Relaxed structures: P4/mbm Mo3B2(100) on P63/mmc Zr(10-11)

2 cells of Mo3B2(100) on 2 of Zr(10-11), with [001] along [1-210]; the film is strained by +3.0% and −2.6% in the plane and +0.0% along its normal. The learned potential PET-MAD placed the film on the substrate, for up to three pairs of terminations. DFT then relaxed up to 6 Å on each side of the interface, with the rest of the substrate held and the rest of the film rigid, and the same atoms of each slab alone.

The interface (16 B, 24 Mo and 20 Zr atoms), relaxed in r2SCAN+rVV10:
60
Lattice="3.2363 0 0 0 11.7091 0 0 0 35.84" pbc="T T F"
Zr 3.23 1.281 6.679
Zr 1.612 7.136 6.679
Zr 3.226 4.511 7.067
Zr 1.608 10.366 7.067
Zr 1.626 2.523 8.95
Zr 0.008 8.378 8.95
Zr 1.617 5.689 9.441
Zr 3.235 11.543 9.441
Zr 0 3.852 11.473
Zr 1.618 9.707 11.473
Zr 1.618 1.148 11.883
Zr 0 7.003 11.883
Zr 1.641 5.144 13.906
Zr 3.215 10.999 13.905
Zr 3.099 2.468 14.255
Zr 1.755 8.323 14.255
Zr 1.075 0.746 16.34
Zr 0.543 6.601 16.34
Zr 2.392 3.766 17.106
Zr 2.463 9.621 17.106
Mo 2.468 0.691 18.557
Mo 2.387 6.545 18.557
B 0.782 4.922 18.679
B 0.837 10.777 18.68
Mo 0.82 2.643 19.304
Mo 0.799 8.498 19.304
B 0.833 0.345 20.088
B 0.786 6.2 20.088
Mo 2.418 4.487 20.42
Mo 2.438 10.342 20.42
Mo 2.432 1.646 21.352
Mo 2.423 7.501 21.352
B 0.807 3.284 21.7
B 0.811 9.139 21.7
Mo 0.803 5.551 22.363
Mo 0.815 11.406 22.363
B 0.812 1.963 23.035
B 0.807 7.818 23.035
Mo 2.429 3.656 23.429
Mo 2.426 9.511 23.429
Mo 2.428 0.718 24.324
Mo 2.428 6.572 24.324
B 0.81 4.9 24.706
B 0.81 10.755 24.706
Mo 0.809 2.629 25.336
Mo 0.809 8.484 25.336
B 0.809 0.351 26.041
B 0.809 6.206 26.041
Mo 2.428 4.566 26.448
Mo 2.428 10.421 26.448
Mo 2.426 1.594 27.258
Mo 2.426 7.449 27.258
B 0.809 3.316 27.633
B 0.809 9.17 27.633
Mo 0.81 5.562 28.455
Mo 0.81 11.417 28.455
B 0.807 2.017 28.849
B 0.807 7.872 28.849
Mo 2.427 3.529 29.195
Mo 2.427 9.383 29.195

The strained slab of P4/mbm Mo3B2(100) alone (16 B and 24 Mo atoms), relaxed in r2SCAN+rVV10:
40
Lattice="3.2363 0 0 0 11.7091 0 0 0 24" pbc="T T F"
Mo 2.428 0.635 6.698
Mo 2.428 6.49 6.698
B 0.81 4.93 7.027
B 0.81 10.784 7.027
Mo 0.809 2.66 7.36
Mo 0.809 8.514 7.36
B 0.81 0.373 8.251
B 0.81 6.228 8.251
Mo 2.428 4.492 8.644
Mo 2.428 10.347 8.644
Mo 2.428 1.648 9.407
Mo 2.428 7.502 9.407
B 0.809 3.274 9.831
B 0.809 9.129 9.831
Mo 0.809 5.553 10.518
Mo 0.809 11.408 10.518
B 0.81 1.958 11.151
B 0.81 7.813 11.151
Mo 2.427 3.636 11.575
Mo 2.427 9.491 11.575
Mo 2.428 0.707 12.461
Mo 2.428 6.561 12.461
B 0.81 4.889 12.842
B 0.81 10.744 12.842
Mo 0.809 2.618 13.472
Mo 0.809 8.473 13.472
B 0.809 0.341 14.177
B 0.809 6.195 14.177
Mo 2.428 4.555 14.584
Mo 2.428 10.41 14.584
Mo 2.426 1.584 15.395
Mo 2.426 7.438 15.395
B 0.809 3.305 15.769
B 0.809 9.159 15.769
Mo 0.81 5.551 16.591
Mo 0.81 11.406 16.591
B 0.807 2.007 16.985
B 0.807 7.861 16.985
Mo 2.427 3.518 17.331
Mo 2.427 9.373 17.331

The interface (16 B, 24 Mo and 20 Zr atoms), relaxed in r2SCAN+rVV10:
60
Lattice="3.2363 0 0 0 11.7091 0 0 0 35.84" pbc="T T F"
Zr 3.23 1.281 6.597
Zr 1.612 7.136 6.597
Zr 3.226 4.511 6.985
Zr 1.608 10.366 6.985
Zr 1.626 2.523 8.868
Zr 0.008 8.378 8.868
Zr 1.617 5.689 9.359
Zr 3.235 11.543 9.359
Zr 0 3.852 11.391
Zr 1.618 9.707 11.391
Zr 1.618 1.148 11.801
Zr 0 7.003 11.801
Zr 1.761 5.122 13.823
Zr 3.094 10.977 13.823
Zr 0.08 2.492 14.225
Zr 1.541 8.347 14.224
Zr 1.152 0.528 16.247
Zr 0.467 6.383 16.246
Zr 2.312 3.779 16.972
Zr 2.543 9.634 16.971
B 2.532 0.253 18.121
B 2.323 6.108 18.121
Mo 0.768 2.007 18.58
Mo 0.85 7.862 18.581
Mo 0.754 4.894 19.288
Mo 0.864 10.748 19.288
B 2.389 3.258 19.662
B 2.466 9.113 19.662
Mo 2.426 0.967 20.352
Mo 2.428 6.822 20.352
B 2.404 4.547 21.003
B 2.451 10.401 21.003
Mo 0.803 2.877 21.418
Mo 0.815 8.731 21.418
Mo 0.809 5.811 22.337
Mo 0.81 11.666 22.337
B 2.426 1.628 22.682
B 2.429 7.483 22.682
Mo 2.427 3.899 23.353
Mo 2.427 9.753 23.353
B 2.428 0.31 24.025
B 2.428 6.165 24.025
Mo 0.81 1.985 24.386
Mo 0.81 7.84 24.386
Mo 0.807 4.906 25.304
Mo 0.807 10.761 25.304
B 2.427 3.248 25.666
B 2.427 9.102 25.666
Mo 2.426 0.974 26.337
Mo 2.426 6.829 26.337
B 2.426 4.602 27.056
B 2.426 10.457 27.056
Mo 0.808 2.944 27.429
Mo 0.808 8.798 27.429
Mo 0.813 5.848 28.213
Mo 0.813 11.703 28.213
B 2.424 1.678 28.576
B 2.424 7.533 28.576
Mo 2.421 3.771 29.259
Mo 2.421 9.625 29.259

The strained slab of P4/mbm Mo3B2(100) alone (16 B and 24 Mo atoms), relaxed in r2SCAN+rVV10:
40
Lattice="3.2363 0 0 0 11.7091 0 0 0 25.6" pbc="T T F"
B 2.428 0.363 7.263
B 2.428 6.218 7.263
Mo 0.809 1.909 7.618
Mo 0.81 7.764 7.618
Mo 0.809 4.887 8.295
Mo 0.81 10.742 8.295
B 2.428 3.249 8.672
B 2.428 9.104 8.673
Mo 2.428 0.984 9.434
Mo 2.428 6.838 9.434
B 2.428 4.547 10.002
B 2.428 10.402 10.002
Mo 0.809 2.895 10.48
Mo 0.809 8.75 10.48
Mo 0.81 5.788 11.379
Mo 0.809 11.643 11.379
B 2.428 1.625 11.728
B 2.428 7.48 11.728
Mo 2.427 3.896 12.406
Mo 2.427 9.751 12.406
B 2.428 0.307 13.078
B 2.428 6.162 13.078
Mo 0.81 1.983 13.439
Mo 0.81 7.837 13.439
Mo 0.807 4.904 14.357
Mo 0.807 10.758 14.357
B 2.427 3.245 14.719
B 2.427 9.099 14.719
Mo 2.426 0.971 15.39
Mo 2.426 6.826 15.39
B 2.426 4.599 16.109
B 2.426 10.454 16.109
Mo 0.808 2.941 16.482
Mo 0.808 8.795 16.482
Mo 0.813 5.845 17.266
Mo 0.813 11.7 17.266
B 2.424 1.675 17.628
B 2.424 7.53 17.628
Mo 2.422 3.768 18.312
Mo 2.422 9.623 18.312

The interface (16 B, 24 Mo and 20 Zr atoms), relaxed in r2SCAN+rVV10:
60
Lattice="3.2363 0 0 0 11.7091 0 0 0 35.84" pbc="T T F"
Zr 3.23 1.281 6.619
Zr 1.612 7.136 6.619
Zr 3.226 4.511 7.007
Zr 1.608 10.366 7.007
Zr 1.626 2.523 8.89
Zr 0.008 8.378 8.89
Zr 1.617 5.689 9.381
Zr 3.235 11.543 9.381
Zr 0 3.852 11.412
Zr 1.618 9.707 11.412
Zr 1.618 1.148 11.823
Zr 0 7.003 11.823
Zr 1.614 5.187 13.772
Zr 0.005 11.042 13.772
Zr 2.96 2.541 14.349
Zr 1.889 8.395 14.347
Zr 1.38 0.617 16.056
Zr 0.235 6.473 16.056
Zr 1.119 3.777 16.969
Zr 0.492 9.631 16.969
Mo 2.633 1.721 18.078
Mo 2.214 7.575 18.078
B 2.534 3.938 18.898
B 2.313 9.792 18.898
Mo 0.765 5.686 19.239
Mo 0.847 11.54 19.239
Mo 0.88 2.715 20.083
Mo 0.731 8.57 20.083
B 2.458 1.041 20.455
B 2.389 6.896 20.455
Mo 2.428 4.632 21.126
Mo 2.419 10.487 21.126
B 2.457 2.358 21.805
B 2.39 8.213 21.805
Mo 0.818 0.686 22.189
Mo 0.793 6.541 22.189
Mo 0.805 3.63 23.086
Mo 0.806 9.485 23.086
B 2.42 5.294 23.456
B 2.428 11.148 23.456
Mo 2.423 1.712 24.133
Mo 2.423 7.567 24.133
B 2.424 3.977 24.804
B 2.424 9.832 24.804
Mo 0.805 5.67 25.145
Mo 0.805 11.524 25.145
Mo 0.806 2.702 26.055
Mo 0.806 8.556 26.055
B 2.424 1.032 26.529
B 2.424 6.886 26.529
Mo 2.421 4.619 27.098
Mo 2.421 10.473 27.098
B 2.423 2.369 27.824
B 2.423 8.224 27.824
Mo 0.805 0.735 28.227
Mo 0.805 6.589 28.227
Mo 0.802 3.691 28.943
Mo 0.802 9.545 28.943
B 2.421 5.222 29.242
B 2.421 11.077 29.242

The strained slab of P4/mbm Mo3B2(100) alone (16 B and 24 Mo atoms), relaxed in r2SCAN+rVV10:
40
Lattice="3.2363 0 0 0 11.7091 0 0 0 25.6" pbc="T T F"
Mo 2.421 1.775 7.279
Mo 2.421 7.629 7.279
B 2.421 3.907 7.984
B 2.421 9.762 7.984
Mo 0.804 5.67 8.329
Mo 0.803 11.524 8.329
Mo 0.803 2.684 9.128
Mo 0.803 8.539 9.128
B 2.421 1.024 9.509
B 2.421 6.879 9.509
Mo 2.421 4.62 10.203
Mo 2.421 10.475 10.203
B 2.421 2.354 10.89
B 2.421 8.209 10.89
Mo 0.803 0.7 11.248
Mo 0.803 6.554 11.248
Mo 0.804 3.635 12.149
Mo 0.804 9.49 12.149
B 2.421 5.3 12.53
B 2.421 11.154 12.53
Mo 2.421 1.714 13.201
Mo 2.421 7.569 13.201
B 2.422 3.979 13.871
B 2.422 9.834 13.871
Mo 0.803 5.672 14.212
Mo 0.803 11.526 14.212
Mo 0.804 2.704 15.123
Mo 0.804 8.558 15.123
B 2.422 1.034 15.597
B 2.422 6.889 15.597
Mo 2.419 4.621 16.166
Mo 2.419 10.475 16.166
B 2.421 2.371 16.892
B 2.421 8.226 16.892
Mo 0.803 0.737 17.294
Mo 0.803 6.591 17.294
Mo 0.8 3.693 18.011
Mo 0.8 9.547 18.011
B 2.419 5.224 18.309
B 2.419 11.079 18.309
